Relaxed structures: Pnma CaTiO3(100) on Fm-3m PbS(110)

2 cells of CaTiO3(100) on 3 of PbS(110), with [010] along [1-1-2]; the film is strained by −4.0% and −4.5% in the plane and +3.4% along its normal. The learned potential PET-MAD placed the film on the substrate, for up to three pairs of terminations. DFT then relaxed up to 6 Å on each side of the interface, with the rest of the substrate held and the rest of the film rigid, and the same atoms of each slab alone.

The strained slab of Pnma CaTiO3(100) alone (28 Ca, 84 O and 28 Ti atoms), relaxed in r2SCAN+rVV10:
140
Lattice="4.2033 5.9444 0 -8.4066 5.9444 0 0 0 32" pbc="T T F"
O -1.575 4.899 6.639
O 0.376 7.658 6.639
O -5.779 7.87 6.639
O -3.827 10.631 6.639
O 1.151 5.041 7.145
O -3.053 8.013 7.145
O -1.258 2.286 7.239
Ca -3.507 3.876 7.236
O -5.46 5.257 7.238
Ca -7.711 6.849 7.235
Ti -0.38 3.992 7.54
Ti 1.629 6.833 7.539
Ti -4.583 6.964 7.539
Ti -2.574 9.806 7.539
Ca -1.352 6.811 7.893
Ca -5.555 9.782 7.893
O 0.849 2.679 8.764
O -3.354 5.652 8.764
O 3.277 6.112 8.764
O -0.927 9.084 8.764
O -0.9 4.608 9.201
O 0.875 7.118 9.201
O -5.104 7.58 9.2
O -3.328 10.091 9.2
Ca -1.219 2.258 9.996
Ca -5.422 5.23 9.996
O 2.577 4.032 10.268
O -1.627 7.005 10.268
Ti -2.414 5.304 10.362
Ti -6.617 8.276 10.362
Ti -0.285 8.313 10.362
Ti -4.488 11.285 10.362
O -3.001 3.518 10.511
O -7.204 6.49 10.511
Ca 0.719 5.345 10.737
Ca -3.484 8.318 10.736
O 0.408 2.916 11.529
O -3.795 5.888 11.529
O 2.906 6.448 11.529
O -1.297 9.421 11.529
O -1.302 4.938 12.028
O 0.429 7.387 12.028
O -5.506 7.911 12.028
O -3.774 10.359 12.028
Ca -3.465 3.847 12.861
Ca -7.668 6.819 12.861
O 1.162 5.032 13.047
O -3.041 8.004 13.047
Ti -0.254 3.805 13.185
Ti -4.457 6.778 13.185
Ti 1.848 6.776 13.184
Ti -2.356 9.748 13.184
O -1.668 2.575 13.323
O -5.871 5.547 13.323
Ca -1.245 6.733 13.506
Ca -5.448 9.706 13.506
O 0.804 2.662 14.359
O -3.399 5.634 14.359
O 3.277 6.159 14.358
O -0.926 9.131 14.358
O -0.93 4.674 14.823
O 0.805 7.12 14.824
O -5.133 7.646 14.823
O -3.398 10.093 14.824
Ca -1.244 2.274 15.677
Ca -5.448 5.247 15.677
O 2.536 4.061 15.862
O -1.667 7.033 15.862
Ti -2.356 5.29 15.997
Ti -6.559 8.263 15.997
Ti -0.253 8.264 15.995
Ti -4.456 11.236 15.995
O -3.041 3.547 16.136
O -7.244 6.519 16.136
Ca 0.738 5.332 16.319
Ca -3.466 8.305 16.319
O 0.42 2.934 17.171
O -3.783 5.906 17.171
O 2.892 6.431 17.17
O -1.312 9.403 17.17
O -1.312 4.945 17.64
O 0.423 7.391 17.637
O -5.515 7.918 17.64
O -3.781 10.363 17.637
Ca -3.465 3.847 18.488
Ca -7.668 6.819 18.488
O 1.162 5.032 18.674
O -3.041 8.004 18.674
Ti -0.254 3.805 18.812
Ti -4.457 6.778 18.812
Ti 1.848 6.776 18.811
Ti -2.356 9.748 18.811
O -1.668 2.575 18.95
O -5.871 5.547 18.95
Ca -1.245 6.733 19.132
Ca -5.448 9.706 19.132
O 0.804 2.662 19.985
O -3.399 5.634 19.985
O 3.277 6.159 19.985
O -0.926 9.131 19.985
O -0.912 4.681 20.452
O 0.802 7.104 20.452
O -5.116 7.653 20.452
O -3.401 10.077 20.452
Ca -1.215 2.254 21.268
Ca -5.418 5.226 21.268
O 2.514 4.076 21.481
O -1.689 7.048 21.481
Ti -2.288 5.268 21.637
Ti -6.491 8.24 21.637
Ti -0.208 8.207 21.636
Ti -4.412 11.179 21.636
O -3.067 3.565 21.744
O -7.27 6.537 21.744
Ca 0.729 5.338 21.971
Ca -3.474 8.31 21.971
O 0.412 3.002 22.794
O -3.791 5.974 22.794
O 2.827 6.416 22.795
O -1.376 9.388 22.795
O -1.337 4.92 23.222
O 0.436 7.426 23.222
O -5.541 7.892 23.222
O -3.767 10.399 23.222
Ca -3.339 3.759 24.123
Ca -7.543 6.731 24.123
Ti -0.11 3.618 24.453
Ti -4.313 6.59 24.453
Ti 2.074 6.705 24.453
Ti -2.13 9.677 24.453
O -1.631 2.551 24.846
O 0.745 5.33 24.793
O -5.834 5.524 24.846
Ca -1.18 6.691 24.762
O -3.458 8.302 24.793
Ca -5.383 9.663 24.762
O 1.088 2.713 25.358
O -3.115 5.685 25.358
O 3.326 5.878 25.359
O -0.878 8.85 25.359
